Relaxed structures: CdAlSbS

In CdAlSbS, every S atom was replaced by Se or Te. Each began in the structure of CdAlSbS, and the atoms and the lattice relaxed within its symmetry.

CdAlSbS (R3m), relaxed in optB86b-vdW (VASP):
{"group": "R3m", "cell": {"a": 4.295, "c": 20.671}, "sites": [["Al", "3a", 0, 0, 0.4884], ["Cd", "3a", 0, 0, 0.9999], ["S", "3a", 0, 0, 0.3772], ["Sb", "3a", 0, 0, 0.8658]]}

CdAlSbSe (R3m), relaxed in r2SCAN (our DFT code):
{"group": "R3m", "cell": {"a": 4.35, "c": 21.24}, "sites": [["Al", "3a", 0, 0, 0.4917], ["Cd", "3a", 0, 0, 0.9965], ["Sb", "3a", 0, 0, 0.8657], ["Se", "3a", 0, 0, 0.3773]]}

CdAlSbSe (R3m), relaxed in optB86b-vdW (VASP):
{"group": "R3m", "cell": {"a": 4.365, "c": 21.284}, "sites": [["Al", "3a", 0, 0, 0.4918], ["Cd", "3a", 0, 0, 0.9965], ["Sb", "3a", 0, 0, 0.8659], ["Se", "3a", 0, 0, 0.377]]}

CdAlSbTe (R3m), relaxed in optB86b-vdW (VASP):
{"group": "R3m", "cell": {"a": 4.473, "c": 22.288}, "sites": [["Al", "3a", 0, 0, 0.4967], ["Cd", "3a", 0, 0, 0.9913], ["Sb", "3a", 0, 0, 0.8663], ["Te", "3a", 0, 0, 0.377]]}

CdAlSbSe (R3m), held on the lattice of CdAlSbS, relaxed in r2SCAN (our DFT code):
{"group": "R3m", "cell": {"a": 4.284, "c": 20.642}, "sites": [["Al", "3a", 0, 0, 0.5079], ["Cd", "3a", 0, 0, 0.0028], ["Sb", "3a", 0, 0, 0.1345], ["Se", "3a", 0, 0, 0.6237]]}

CdAlSbSe (R3m), held on the lattice of CdAlSbS, relaxed in PBEsol (our DFT code):
{"group": "R3m", "cell": {"a": 4.259, "c": 20.485}, "sites": [["Al", "3a", 0, 0, 0.4922], ["Cd", "3a", 0, 0, 0.9977], ["Sb", "3a", 0, 0, 0.8659], ["Se", "3a", 0, 0, 0.3754]]}

CdAlSbSe (R3m), held on the lattice of CdAlSbS, relaxed in optB86b-vdW (VASP):
{"group": "R3m", "cell": {"a": 4.295, "c": 20.671}, "sites": [["Al", "3a", 0, 0, 0.5077], ["Cd", "3a", 0, 0, 0.0028], ["Sb", "3a", 0, 0, 0.1344], ["Se", "3a", 0, 0, 0.6239]]}
